Relaxed crystal structures

LiAlTa2O5 (P-6c2), relaxed in r2SCAN:
{"group": "P-6c2", "cell": {"a": 5.016, "c": 25.857}, "sites": [["Li", "2a", 0, 0, 0], ["Al", "2c", "1/3", "2/3", 0], ["Al", "4g", 0, 0, 0.208], ["Li", "4h", "1/3", "2/3", 0.2129], ["O", "6k", 0.689, -0.055, 0.25], ["O", "12l", 0.3238, -0.0296, 0.0453], ["Ta", "12l", 0.6666, 0.0041, 0.0991], ["O", "12l", 0.3124, -0.0056, 0.1487]]}

LiMgTa2O4F (P-6c2), relaxed in r2SCAN:
{"group": "P-6c2", "cell": {"a": 5.018, "c": 26.395}, "sites": [["Li", "2a", 0, 0, 0], ["Mg", "2c", "1/3", "2/3", 0], ["Mg", "4g", 0, 0, 0.1996], ["Li", "4h", "1/3", "2/3", 0.2039], ["F", "6k", 0.6739, -0.0752, 0.25], ["O", "12l", 0.3239, -0.0136, 0.0499], ["Ta", "12l", 0.6664, 0.0038, 0.1003], ["O", "12l", 0.3211, -0.0079, 0.1507]]}

NaCaTa2O4F (P-6c2), relaxed in r2SCAN:
{"group": "P-6c2", "cell": {"a": 5.101, "c": 29.438}, "sites": [["Na", "2a", 0, 0, 0], ["Ca", "2c", "1/3", "2/3", 0], ["Ca", "4g", 0, 0, 0.1968], ["Na", "4h", "1/3", "2/3", 0.1997], ["F", "6k", 0.6724, -0.0316, 0.25], ["O", "12l", 0.3291, -0.0046, 0.0544], ["Ta", "12l", 0.6666, 0.0025, 0.0988], ["O", "12l", 0.3296, -0.0045, 0.1433]]}

Li5HfTa6O12F3 (P-6c2), relaxed in r2SCAN:
{"group": "P-6c2", "cell": {"a": 5.062, "c": 26.86}, "sites": [["Li", "2a", 0, 0, 0], ["Hf", "2c", "1/3", "2/3", 0], ["Li", "4g", 0, 0, 0.2108], ["Li", "4h", "1/3", "2/3", 0.2107], ["F", "6k", 0.6667, -0.0795, 0.25], ["O", "12l", 0.3241, -0.0061, 0.0472], ["Ta", "12l", 0.6679, 0.0038, 0.0994], ["O", "12l", 0.3278, -0.0062, 0.1448]]}

LiCaTa2O4F (P-6c2), relaxed in r2SCAN:
{"group": "P-6c2", "cell": {"a": 5.078, "c": 28.591}, "sites": [["Li", "2a", 0, 0, 0], ["Ca", "2c", "1/3", "2/3", 0], ["Ca", "4g", 0, 0, 0.1969], ["Li", "4h", "1/3", "2/3", 0.2059], ["F", "6k", 0.6464, -0.0674, 0.25], ["O", "12l", 0.3237, -0.0021, 0.0532], ["Ta", "12l", 0.6663, 0.0025, 0.0991], ["O", "12l", 0.332, -0.0077, 0.145]]}

LaTaSi2N4S (P-6c2), relaxed in r2SCAN:
{"group": "P-6c2", "cell": {"a": 5.052, "c": 36.943}, "sites": [["S", "2a", 0, 0, 0], ["La", "2c", "1/3", "2/3", 0], ["La", "4g", 0, 0, 0.087], ["S", "4h", "1/3", "2/3", 0.0757], ["Ta", "6k", 0.3316, 0.0003, 0.25], ["N", "12l", 0.6638, -0.0007, 0.2148], ["Si", "12l", 0.6638, -0.0004, 0.1695], ["N", "12l", 0.3283, 0.0017, 0.1523]]}

LiMgTa2S4Cl (P-6c2), relaxed in r2SCAN:
{"group": "P-6c2", "cell": {"a": 5.813, "c": 32.195}, "sites": [["Li", "2a", 0, 0, 0], ["Mg", "2c", "1/3", "2/3", 0], ["Mg", "4g", 0, 0, 0.2007], ["Li", "4h", "1/3", "2/3", 0.2038], ["Cl", "6k", 0.6716, 0.0006, 0.25], ["S", "12l", 0.3325, -0.0016, 0.0518], ["Ta", "12l", 0.6668, 0.0006, 0.1007], ["S", "12l", 0.3319, -0.0014, 0.1495]]}

LiTaW2ON4 (P-6c2), relaxed in r2SCAN:
{"group": "P-6c2", "cell": {"a": 5.015, "c": 26.031}, "sites": [["Li", "2a", 0, 0, 0], ["Ta", "2c", "1/3", "2/3", 0], ["Ta", "4g", 0, 0, 0.1969], ["Li", "4h", "1/3", "2/3", 0.2068], ["O", "6k", 0.6832, -0.0647, 0.25], ["N", "12l", 0.3273, -0.0098, 0.0501], ["W", "12l", 0.6664, 0.0049, 0.0994], ["N", "12l", 0.3264, -0.0047, 0.1486]]}

LiTaW3N6 (P6322), relaxed in r2SCAN:
{"group": "P6_322", "cell": {"a": 4.996, "c": 10.364}, "sites": [["Li", "2c", "1/3", "2/3", 0.25], ["Ta", "2d", "1/3", "2/3", 0.75], ["W", "6g", 0.3282, 0, 0], ["N", "12i", 0.6609, 0.0036, 0.124]]}

LiMgTa2HO4 (P-6c2), relaxed in r2SCAN:
{"group": "P-6c2", "cell": {"a": 5.014, "c": 26.402}, "sites": [["Li", "2a", 0, 0, 0], ["Mg", "2c", "1/3", "2/3", 0], ["Mg", "4g", 0, 0, 0.2005], ["Li", "4h", "1/3", "2/3", 0.2018], ["H", "6k", 0.6758, -0.085, 0.25], ["O", "12l", 0.324, -0.0136, 0.0499], ["Ta", "12l", 0.6666, 0.0039, 0.1003], ["O", "12l", 0.3211, -0.0081, 0.1507]]}
